Relaxed structures from a DFT study of the gas-phase ligand exchange WOF4 + AlH3 → WH(O)F3 + AlH2F

They can include metastable forms and fragments. Learned potentials proposed many of the starting structures.

A free molecule (3 F, 1 H, 1 O and 1 W atoms, singlet), relaxed in ωB97X-D3(BJ):
6
pbc="F F F"
W 0.029 -0.064 0.078
F -1.637 -0.711 -0.394
F 0.815 -1.442 -0.903
F 1.539 0.965 -0.202
H -0.727 1.416 -0.323
O -0.019 -0.164 1.745

The products' complex (1 Al, 4 F, 3 H, 1 O and 1 W atoms, singlet), relaxed in ωB97X-D3(BJ):
10
pbc="F F F"
W 0.111 0.901 -0.89
F 0.538 -1.089 -0.546
F -1.592 0.338 -1.302
F -0.556 0.274 1.133
F 1.645 1.263 0.059
O 0.607 1.396 -2.405
Al -0.079 -1.438 1.184
H -0.53 2.391 -0.382
H -1.329 -2.384 1.053
H 1.184 -1.652 2.097

The products' complex (1 Al, 4 F, 3 H, 1 O and 1 W atoms, singlet), relaxed in ωB97X-V:
10
pbc="F F F"
W 0.099 0.929 -0.881
F 0.542 -1.061 -0.566
F -1.601 0.359 -1.285
F -0.544 0.237 1.141
F 1.634 1.291 0.064
O 0.577 1.456 -2.391
Al -0.06 -1.479 1.168
H -0.553 2.402 -0.336
H -1.305 -2.43 1.018
H 1.211 -1.704 2.067

An intermediate (1 Al, 4 F, 3 H, 1 O and 1 W atoms, singlet), relaxed in ωB97X-D3(BJ):
10
pbc="F F F"
W 0.233 0.66 -1.019
F 1.192 -0.102 -2.403
F -1.353 -0.175 -1.461
F 0.511 -1.336 0.016
F 1.722 1.016 0.013
O -0.152 2.218 -1.475
Al -0.359 -0.912 1.485
H -0.579 0.715 0.629
H -1.811 -1.51 1.53
H 0.595 -0.574 2.687

An intermediate (1 Al, 4 F, 3 H, 1 O and 1 W atoms, singlet), relaxed in ωB97X-V:
10
pbc="F F F"
W 0.234 0.662 -1.02
F 1.195 -0.111 -2.394
F -1.352 -0.172 -1.468
F 0.503 -1.31 0.012
F 1.722 1.021 0.011
O -0.148 2.219 -1.483
Al -0.362 -0.919 1.496
H -0.577 0.718 0.618
H -1.812 -1.524 1.535
H 0.597 -0.584 2.694

The reactants' complex (1 Al, 4 F, 3 H, 1 O and 1 W atoms, singlet), relaxed in ωB97X-D3(BJ):
10
pbc="F F F"
W 1.012 0.126 -0.194
F 2.775 0.159 0.35
F 1.232 0.534 -2.001
F 1.128 -1.637 -0.72
F 0.822 1.944 0.052
O 0.077 -0.266 1.257
Al -1.663 -0.275 0.631
H -2.441 1.029 1.037
H -0.73 0.122 -0.853
H -2.214 -1.735 0.442
